Relaxed structures: Pmc21 ScAlN2(010) [wurtzite (10-10)] on Pn-3m SiC2N4(110)

4 cells of ScAlN2(010) on 1 of SiC2N4(110), with [100] along [001]; the film is strained by −0.1% and −4.9% in the plane and +2.7% along its normal. The learned potential PET-MAD placed the film on the substrate, for up to three pairs of terminations. DFT then relaxed up to 6 Å on each side of the interface, with the rest of the substrate held and the rest of the film rigid, and the same atoms of each slab alone.

The interface (32 Al, 16 C, 96 N, 32 Sc and 8 Si atoms), relaxed in r2SCAN+rVV10:
184
Lattice="6.6394 0 0 0 9.3895 0 0 0 56" pbc="T T F"
N 1.834 4.974 6.597
C 1.459 5.056 7.714
N 1.134 5.14 8.939
N 4.663 1.501 9.82
C 5.068 2.673 9.936
N 5.552 3.739 10.006
Si 6.593 5.148 10.043
N 5.458 6.465 9.959
C 4.733 7.362 10.173
N 3.877 8.237 10.418
Si 3.689 0.442 10.571
N 2.428 1.003 11.472
N 0.524 5.235 11.633
C 1.696 0.453 12.296
C 1.457 4.982 12.358
N 0.966 0 13.104
N 2.354 4.695 13.104
Si 0 0 14.47
N 5.674 1.366 14.47
C 4.98 2.347 14.47
N 4.286 3.329 14.47
Si 3.32 4.695 14.47
N 4.286 6.061 14.47
C 4.98 7.042 14.47
N 5.674 8.024 14.47
N 0.966 0 15.836
N 2.354 4.695 15.836
C 1.66 0 16.818
C 1.66 4.695 16.818
N 2.354 0 17.799
N 0.966 4.695 17.799
Si 3.32 0 19.165
N 4.286 1.366 19.165
C 4.98 2.347 19.165
N 5.674 3.329 19.165
Si 0 4.695 19.165
N 5.674 6.061 19.165
C 4.98 7.042 19.165
N 4.286 8.024 19.165
N 2.247 0.076 20.46
N 0.986 4.699 20.525
C 1.123 0.258 20.848
N 0 0.435 21.3
C 1.912 4.603 21.294
N 2.785 4.503 22.127
Si 4.498 4.734 22.345
N 5.064 8.182 22.922
Si 6.386 9.255 22.907
N 4.985 3.289 23.186
C 4.823 7.1 23.384
N 1.183 8.518 23.415
C 5.502 2.28 23.519
N 4.552 5.945 23.738
C 2.014 9.333 23.883
N 6 1.212 23.953
N 2.732 0.766 24.369
Sc 4.203 1.235 26.016
Sc 0.961 1.323 26.004
Sc 0.925 5.803 26.11
Sc 4.253 5.841 26.085
N 0.928 3.389 26.237
N 4.242 3.341 26.273
N 0.926 7.898 26.341
N 4.251 7.954 26.304
Al 2.591 3.616 27.133
Al 5.899 3.601 27.126
Al 2.584 8.346 27.118
Al 5.913 8.356 27.109
N 2.574 0.893 27.227
N 5.928 0.893 27.159
N 5.908 5.543 27.227
N 2.582 5.551 27.224
N 5.91 3.202 28.944
N 2.589 7.909 28.942
N 5.905 7.924 28.937
Al 2.584 1.32 29.035
Al 5.911 1.302 28.998
N 2.583 3.222 28.958
Al 2.587 6.011 29.038
Al 5.906 6.023 29.034
N 0.924 1.028 29.999
N 4.251 1.031 29.994
N 0.923 5.731 29.998
N 4.25 5.728 29.997
Sc 0.922 3.545 30.061
Sc 4.252 3.539 30.057
Sc 0.928 8.247 30.056
Sc 4.247 8.251 30.058
Sc 0.932 1.198 32.156
Sc 4.252 1.198 32.156
N 0.934 3.385 32.209
N 4.253 3.385 32.209
Sc 0.932 5.893 32.156
Sc 4.252 5.893 32.156
N 0.934 8.08 32.209
N 4.253 8.08 32.209
Al 2.593 3.666 33.177
Al 5.913 3.666 33.177
Al 2.593 8.36 33.177
Al 5.913 8.36 33.177
N 2.593 0.869 33.294
N 5.913 0.869 33.294
N 2.593 5.564 33.294
N 5.913 5.564 33.294
N 2.592 3.218 34.981
N 5.912 3.218 34.981
N 2.592 7.913 34.981
N 5.912 7.913 34.981
Al 2.594 1.317 35.1
Al 5.913 1.317 35.1
Al 2.594 6.012 35.1
Al 5.913 6.012 35.1
N 0.934 1.041 36.068
N 4.253 1.041 36.068
Sc 0.932 3.544 36.121
Sc 4.252 3.544 36.121
N 0.934 5.736 36.068
N 4.253 5.736 36.068
Sc 0.932 8.239 36.121
Sc 4.252 8.239 36.121
Sc 0.932 1.198 38.229
Sc 4.252 1.198 38.229
Sc 0.932 5.893 38.229
Sc 4.252 5.893 38.229
N 0.934 3.385 38.282
N 4.253 3.385 38.282
N 0.934 8.08 38.282
N 4.253 8.08 38.282
Al 2.593 3.666 39.25
Al 5.913 3.666 39.25
Al 2.593 8.36 39.25
Al 5.913 8.36 39.25
N 2.593 0.869 39.367
N 5.913 0.869 39.367
N 2.593 5.564 39.367
N 5.913 5.564 39.367
N 2.592 3.218 41.054
N 5.912 3.218 41.054
N 2.592 7.913 41.054
N 5.912 7.913 41.054
Al 2.594 1.317 41.173
Al 5.913 1.317 41.173
Al 2.594 6.012 41.173
Al 5.913 6.012 41.173
N 0.934 1.041 42.141
N 4.253 1.041 42.141
N 0.934 5.736 42.141
N 4.253 5.736 42.141
Sc 0.932 3.544 42.194
Sc 4.252 3.544 42.194
Sc 0.932 8.239 42.194
Sc 4.252 8.239 42.194
Sc 0.932 1.197 44.294
Sc 4.252 1.197 44.294
N 0.933 3.387 44.343
N 4.252 3.387 44.343
Sc 0.932 5.891 44.294
Sc 4.252 5.891 44.294
N 0.933 8.082 44.343
N 4.252 8.082 44.343
Al 2.592 3.672 45.294
Al 5.912 3.672 45.294
Al 2.592 8.367 45.294
Al 5.912 8.367 45.294
N 2.592 0.874 45.417
N 5.912 0.874 45.417
N 2.592 5.569 45.417
N 5.912 5.569 45.417
N 2.591 3.216 47.109
N 5.911 3.216 47.109
N 2.591 7.911 47.109
N 5.911 7.911 47.109
Al 2.591 1.27 47.263
Al 5.911 1.27 47.263
Al 2.591 5.965 47.263
Al 5.911 5.965 47.263
N 0.931 0.987 48.168
N 4.251 0.987 48.168
Sc 0.931 3.541 48.188
Sc 4.25 3.541 48.188
N 0.931 5.682 48.168
N 4.251 5.682 48.168
Sc 0.931 8.236 48.188
Sc 4.25 8.236 48.188

The strained slab of Pmc21 ScAlN2(010) [wurtzite (10-10)] alone (32 Al, 64 N and 32 Sc atoms), relaxed in r2SCAN+rVV10:
128
Lattice="6.6394 0 0 0 9.3895 0 0 0 35.84" pbc="T T F"
Sc 0.69 1.826 6.91
Sc 4.009 1.825 6.91
N 0.69 3.925 6.939
N 4.009 3.924 6.939
Sc 0.69 6.52 6.91
Sc 4.009 6.521 6.91
N 0.69 8.619 6.939
N 4.009 8.619 6.939
Al 2.35 4.232 7.83
Al 5.669 4.232 7.83
Al 2.349 8.927 7.83
Al 5.669 8.927 7.83
N 2.349 1.472 7.982
N 5.669 1.472 7.982
N 2.35 6.167 7.982
N 5.669 6.167 7.982
N 2.35 3.822 9.67
N 5.669 3.822 9.67
N 2.35 8.516 9.67
N 5.67 8.516 9.67
Al 2.35 1.931 9.801
Al 5.669 1.931 9.801
Al 2.35 6.625 9.801
Al 5.669 6.625 9.801
N 0.69 1.635 10.748
N 4.009 1.635 10.748
N 0.69 6.33 10.748
N 4.01 6.33 10.748
Sc 0.69 4.157 10.794
Sc 4.01 4.157 10.794
Sc 0.69 8.852 10.794
Sc 4.01 8.852 10.794
Sc 0.69 1.804 12.901
Sc 4.009 1.804 12.901
Sc 0.69 6.499 12.901
Sc 4.009 6.499 12.901
N 0.691 3.992 12.954
N 4.011 3.992 12.954
N 0.691 8.687 12.954
N 4.011 8.687 12.954
Al 2.35 4.272 13.922
Al 5.67 4.272 13.922
Al 2.35 8.967 13.922
Al 5.67 8.967 13.922
N 2.35 1.476 14.039
N 5.67 1.476 14.039
N 2.35 6.171 14.039
N 5.67 6.171 14.039
N 2.35 3.824 15.726
N 5.669 3.824 15.726
N 2.35 8.519 15.726
N 5.669 8.519 15.726
Al 2.351 1.924 15.845
Al 5.671 1.924 15.845
Al 2.351 6.619 15.845
Al 5.671 6.619 15.845
N 0.691 1.648 16.813
N 4.011 1.648 16.813
N 0.691 6.343 16.813
N 4.011 6.343 16.813
Sc 0.689 4.15 16.866
Sc 4.009 4.15 16.866
Sc 0.689 8.845 16.866
Sc 4.009 8.845 16.866
Sc 0.69 1.804 18.974
Sc 4.009 1.804 18.974
N 0.691 3.992 19.027
N 4.011 3.992 19.027
Sc 0.69 6.499 18.974
Sc 4.009 6.499 18.974
N 0.691 8.687 19.027
N 4.011 8.687 19.027
Al 2.35 4.272 19.995
Al 5.67 4.272 19.995
Al 2.35 8.967 19.995
Al 5.67 8.967 19.995
N 2.35 1.476 20.112
N 5.67 1.476 20.112
N 2.35 6.171 20.112
N 5.67 6.171 20.112
N 2.35 3.824 21.799
N 5.669 3.824 21.799
N 2.35 8.519 21.799
N 5.669 8.519 21.799
Al 2.351 1.924 21.918
Al 5.671 1.924 21.918
Al 2.351 6.619 21.918
Al 5.671 6.619 21.918
N 0.691 1.648 22.887
N 4.011 1.648 22.887
Sc 0.689 4.15 22.939
Sc 4.009 4.15 22.939
N 0.691 6.343 22.887
N 4.011 6.343 22.887
Sc 0.689 8.845 22.939
Sc 4.009 8.845 22.939
Sc 0.69 1.803 25.04
Sc 4.009 1.803 25.04
Sc 0.69 6.498 25.04
Sc 4.009 6.498 25.04
N 0.69 3.993 25.088
N 4.01 3.993 25.088
N 0.69 8.688 25.088
N 4.01 8.688 25.088
Al 2.349 4.279 26.039
Al 5.669 4.279 26.039
Al 2.349 8.973 26.039
Al 5.669 8.973 26.039
N 2.349 1.481 26.162
N 5.669 1.481 26.162
N 2.349 6.175 26.162
N 5.669 6.175 26.162
N 2.349 3.823 27.854
N 5.668 3.823 27.854
N 2.349 8.518 27.854
N 5.668 8.518 27.854
Al 2.348 1.877 28.008
Al 5.668 1.877 28.008
Al 2.348 6.572 28.008
Al 5.668 6.572 28.008
N 0.688 1.593 28.913
N 4.008 1.593 28.913
Sc 0.688 4.148 28.933
Sc 4.008 4.148 28.933
N 0.688 6.288 28.913
N 4.008 6.288 28.913
Sc 0.688 8.842 28.933
Sc 4.008 8.842 28.933
